Relaxed structures from a DFT study of the Ti vacancy on Si/Ti-terminated FeB-type TiSi(001)

They can include metastable forms and reference structures, such as a clean host or a free molecule. Learned potentials proposed many of the starting structures, and made any amorphous part.

A slab (Si48Ti47), relaxed in r2SCAN with the first 36 atoms held:
95
Lattice="10.8941 -6.5063 0 10.8941 6.5063 0 0 0 24" pbc="T T F"
Ti 4.539 -1.145 6.5
Ti 8.171 -1.145 6.5
Ti 11.802 -1.145 6.5
Ti 15.433 -1.145 6.5
Ti 19.065 -1.145 6.5
Ti 11.802 5.362 6.5
Si 6.355 -2.967 6.582
Si 9.986 -2.967 6.582
Si 13.618 -2.967 6.582
Si 6.355 3.539 6.582
Si 9.986 3.539 6.582
Si 13.618 3.539 6.582
Si 2.724 0.286 7.632
Si 6.355 0.286 7.632
Si 9.986 0.286 7.632
Si 13.618 0.286 7.632
Si 17.249 0.286 7.632
Si 20.88 0.286 7.632
Ti 8.171 -4.398 7.714
Ti 11.802 -4.398 7.714
Ti 4.539 2.109 7.714
Ti 8.171 2.109 7.714
Ti 11.802 2.109 7.714
Ti 15.433 2.109 7.714
Ti 6.355 -2.109 8.995
Ti 9.986 -2.109 8.995
Ti 13.618 -2.109 8.995
Ti 17.249 -2.109 8.995
Ti 9.986 4.398 8.995
Ti 13.618 4.398 8.995
Si 0.908 -0.286 9.077
Si 4.539 -0.286 9.077
Si 8.171 -0.286 9.077
Si 11.802 -0.286 9.077
Si 15.433 -0.286 9.077
Si 19.065 -0.286 9.077
Si 8.163 -3.544 10.108
Si 11.802 -3.548 10.108
Si 15.432 -3.541 10.102
Si 8.177 2.963 10.113
Si 11.807 2.961 10.118
Si 15.428 2.959 10.117
Ti 9.987 -5.358 10.183
Ti 2.724 1.132 10.198
Ti 6.351 1.145 10.191
Ti 9.989 1.143 10.195
Ti 13.617 1.134 10.204
Ti 17.246 1.144 10.191
Si 9.975 -2.976 11.527
Si 13.613 -3.001 11.541
Ti 8.171 -1.156 11.526
Ti 11.804 -1.161 11.537
Ti 15.431 -1.164 11.538
Ti 19.06 -1.16 11.524
Ti 4.528 -1.139 11.523
Si 6.363 3.532 11.543
Ti 11.825 5.363 11.524
Si 6.344 -2.97 11.553
Si 10.001 3.536 11.559
Si 13.621 3.528 11.569
Si 6.371 0.271 12.642
Si 9.979 0.264 12.639
Si 13.627 0.26 12.646
Si 17.246 0.266 12.642
Si 20.864 0.269 12.609
Ti 4.58 2.1 12.645
Ti 8.171 -4.399 12.695
Ti 11.736 -4.385 12.675
Si 2.718 0.32 12.716
Ti 8.177 2.095 12.677
Ti 11.806 2.071 12.707
Ti 15.437 2.082 12.702
Ti 9.979 -2.163 13.897
Ti 13.619 -2.214 13.91
Ti 6.314 -2.098 13.939
Ti 17.258 -2.148 13.936
Ti 10.017 4.406 13.945
Ti 13.627 4.381 13.953
Si 8.195 -0.304 14.235
Si 19.058 -0.265 14.214
Si 0.9 -0.122 14.172
Si 4.536 -0.149 14.17
Si 11.802 -0.333 14.26
Si 15.407 -0.34 14.294
Ti 9.907 -5.045 14.923
Ti 6.415 1.381 15.04
Ti 10.007 1.36 15.044
Ti 17.233 1.377 15.034
Si 15.379 -3.606 15.085
Ti 13.617 1.419 15.089
Si 8.207 3.078 15.133
Si 11.787 3.093 15.15
Si 8.137 -3.372 15.192
Si 15.448 3.088 15.157
Si 13.468 -0.899 16.001

A slab (Si48Ti47), relaxed in r2SCAN with the first 36 atoms held:
95
Lattice="10.8941 -6.5063 0 10.8941 6.5063 0 0 0 24" pbc="T T F"
Ti 4.539 -1.145 6.5
Ti 8.171 -1.145 6.5
Ti 11.802 -1.145 6.5
Ti 15.433 -1.145 6.5
Ti 19.065 -1.145 6.5
Ti 11.802 5.362 6.5
Si 6.355 -2.967 6.582
Si 9.986 -2.967 6.582
Si 13.618 -2.967 6.582
Si 6.355 3.539 6.582
Si 9.986 3.539 6.582
Si 13.618 3.539 6.582
Si 2.724 0.286 7.632
Si 6.355 0.286 7.632
Si 9.986 0.286 7.632
Si 13.618 0.286 7.632
Si 17.249 0.286 7.632
Si 20.88 0.286 7.632
Ti 8.171 -4.398 7.714
Ti 11.802 -4.398 7.714
Ti 4.539 2.109 7.714
Ti 8.171 2.109 7.714
Ti 11.802 2.109 7.714
Ti 15.433 2.109 7.714
Ti 6.355 -2.109 8.995
Ti 9.986 -2.109 8.995
Ti 13.618 -2.109 8.995
Ti 17.249 -2.109 8.995
Ti 9.986 4.398 8.995
Ti 13.618 4.398 8.995
Si 0.908 -0.286 9.077
Si 4.539 -0.286 9.077
Si 8.171 -0.286 9.077
Si 11.802 -0.286 9.077
Si 15.433 -0.286 9.077
Si 19.065 -0.286 9.077
Si 8.164 -3.535 10.109
Si 11.786 -3.541 10.113
Si 15.447 -3.541 10.074
Si 11.806 2.94 10.119
Si 8.183 2.958 10.11
Si 15.427 2.962 10.115
Ti 9.977 -5.351 10.185
Ti 6.355 1.15 10.18
Ti 9.983 1.119 10.225
Ti 13.63 1.115 10.234
Ti 17.243 1.145 10.19
Ti 2.722 1.161 10.176
Si 6.35 -2.961 11.546
Si 9.969 -2.958 11.546
Si 13.635 -2.982 11.472
Ti 19.067 -1.156 11.525
Ti 4.528 -1.141 11.531
Ti 8.156 -1.126 11.54
Ti 15.474 -1.148 11.488
Si 6.365 3.521 11.528
Ti 11.798 5.351 11.529
Ti 11.821 -1.184 11.583
Si 10.001 3.512 11.561
Si 13.614 3.526 11.559
Si 2.704 0.286 12.623
Si 6.328 0.31 12.635
Si 17.252 0.291 12.643
Si 20.872 0.274 12.634
Ti 4.508 2.102 12.62
Ti 8.167 -4.405 12.665
Ti 11.762 -4.409 12.688
Si 10.015 0.238 12.745
Ti 11.834 2.039 12.705
Ti 8.176 2.104 12.693
Ti 15.442 2.128 12.689
Si 13.633 0.218 12.758
Si 13.166 -2.475 13.798
Ti 6.354 -2.092 13.927
Ti 9.892 -2.145 13.942
Ti 17.338 -2.083 13.868
Ti 10.007 4.372 13.941
Ti 13.615 4.38 13.94
Si 15.428 -0.387 14.222
Si 0.91 -0.23 14.215
Si 4.497 -0.198 14.215
Si 8.123 -0.185 14.233
Si 19.072 -0.249 14.214
Si 15.258 -3.039 14.921
Ti 2.685 1.557 14.947
Ti 6.189 1.591 14.95
Ti 9.936 -5.144 15.034
Ti 13.759 1.443 15.008
Ti 17.218 1.356 15.013
Ti 9.892 1.463 15.029
Si 8.122 -3.461 15.132
Si 11.822 2.991 15.132
Si 8.135 3.146 15.188
Si 15.488 3.131 15.171
Si 11.624 -3.358 15.312
